Relaxed crystal structures

LiIr3 (P-6m2), relaxed in PBE:
{"group": "P-6m2", "cell": {"a": 2.713, "c": 8.943}, "sites": [["Li", "1a", 0, 0, 0], ["Ir", "2h", "1/3", "2/3", 0.2507], ["Ir", "1f", "2/3", "1/3", 0.5]]}

LiIrB (Fddd), relaxed in PBE:
{"group": "Fddd", "origin": 2, "cell": {"a": 6.176, "b": 9.211, "c": 10.485}, "sites": [["Li", "16c", 0, 0, 0], ["Ir", "16g", 0.125, 0.125, 0.4918], ["B", "16f", 0.125, 0.4485, 0.125]]}

LiReIr2 (P-6m2), relaxed in PBE:
{"group": "P-6m2", "cell": {"a": 2.75, "c": 8.808}, "sites": [["Li", "1a", 0, 0, 0], ["Ir", "2h", "1/3", "2/3", 0.2571], ["Re", "1b", 0, 0, 0.5]]}

KLiIr4B4 (P4/mmm), relaxed in PBE:
{"group": "P4/mmm", "cell": {"a": 3.919, "c": 9.766}, "sites": [["K", "1a", 0, 0, 0], ["Li", "1d", 0.5, 0.5, 0.5], ["Ir", "4i", 0, 0.5, 0.2999], ["B", "2h", 0.5, 0.5, 0.2338], ["B", "2g", 0, 0, 0.4033]]}

CsLiIr4B4 (P4/mmm), relaxed in PBE:
{"group": "P4/mmm", "cell": {"a": 3.928, "c": 10.442}, "sites": [["Cs", "1a", 0, 0, 0], ["Li", "1d", 0.5, 0.5, 0.5], ["Ir", "4i", 0, 0.5, 0.3134], ["B", "2h", 0.5, 0.5, 0.2526], ["B", "2g", 0, 0, 0.4097]]}

CsLiIr4Si4 (P4/mmm), relaxed in PBE:
{"group": "P4/mmm", "cell": {"a": 4.087, "c": 12.17}, "sites": [["Cs", "1a", 0, 0, 0], ["Li", "1d", 0.5, 0.5, 0.5], ["Ir", "4i", 0, 0.5, 0.3054], ["Si", "2h", 0.5, 0.5, 0.2053], ["Si", "2g", 0, 0, 0.4039]]}

KLiIr4Si4 (P4/mmm), relaxed in PBE:
{"group": "P4/mmm", "cell": {"a": 4.093, "c": 11.133}, "sites": [["K", "1a", 0, 0, 0], ["Li", "1d", 0.5, 0.5, 0.5], ["Ir", "4i", 0, 0.5, 0.287], ["Si", "2h", 0.5, 0.5, 0.179], ["Si", "2g", 0, 0, 0.3947]]}

CsLiIr4Si3 (P4/mmm), relaxed in PBE:
{"group": "P4/mmm", "cell": {"a": 4.105, "c": 10.154}, "sites": [["Cs", "1a", 0, 0, 0], ["Li", "1d", 0.5, 0.5, 0.5], ["Ir", "4i", 0, 0.5, 0.3536], ["Si", "2h", 0.5, 0.5, 0.2395], ["Si", "1b", 0, 0, 0.5]]}

CsIr2Si2 (I4/mmm), relaxed in PBE:
{"group": "I4/mmm", "cell": {"a": 4.117, "c": 14.541}, "sites": [["Cs", "2a", 0, 0, 0], ["Ir", "4d", 0, 0.5, 0.25], ["Si", "4e", 0, 0, 0.3307]]}

RbLiIr4B4 (P4/mmm), relaxed in PBE:
{"group": "P4/mmm", "cell": {"a": 3.924, "c": 10.075}, "sites": [["Rb", "1a", 0, 0, 0], ["Li", "1d", 0.5, 0.5, 0.5], ["Ir", "4i", 0, 0.5, 0.3063], ["B", "2h", 0.5, 0.5, 0.243], ["B", "2g", 0, 0, 0.4062]]}

CsLiIr4Si4 (P4mm), relaxed in PBE:
{"group": "P4mm", "cell": {"a": 4.035, "c": 12.461}, "sites": [["Cs", "1a", 0, 0, 0], ["Si", "1b", 0.5, 0.5, 0.1974], ["Ir", "2c", 0.5, 0, 0.2982], ["Si", "1a", 0, 0, 0.3981], ["Li", "1b", 0.5, 0.5, 0.4786], ["Ir", "1a", 0, 0, 0.5894], ["Si", "2c", 0.5, 0, 0.6926], ["Ir", "1b", 0.5, 0.5, 0.7929]]}

CsLiIr4Ge4 (P4/mmm), relaxed in PBE:
{"group": "P4/mmm", "cell": {"a": 4.157, "c": 12.465}, "sites": [["Cs", "1a", 0, 0, 0], ["Li", "1d", 0.5, 0.5, 0.5], ["Ir", "4i", 0, 0.5, 0.3009], ["Ge", "2h", 0.5, 0.5, 0.1937], ["Ge", "2g", 0, 0, 0.4022]]}
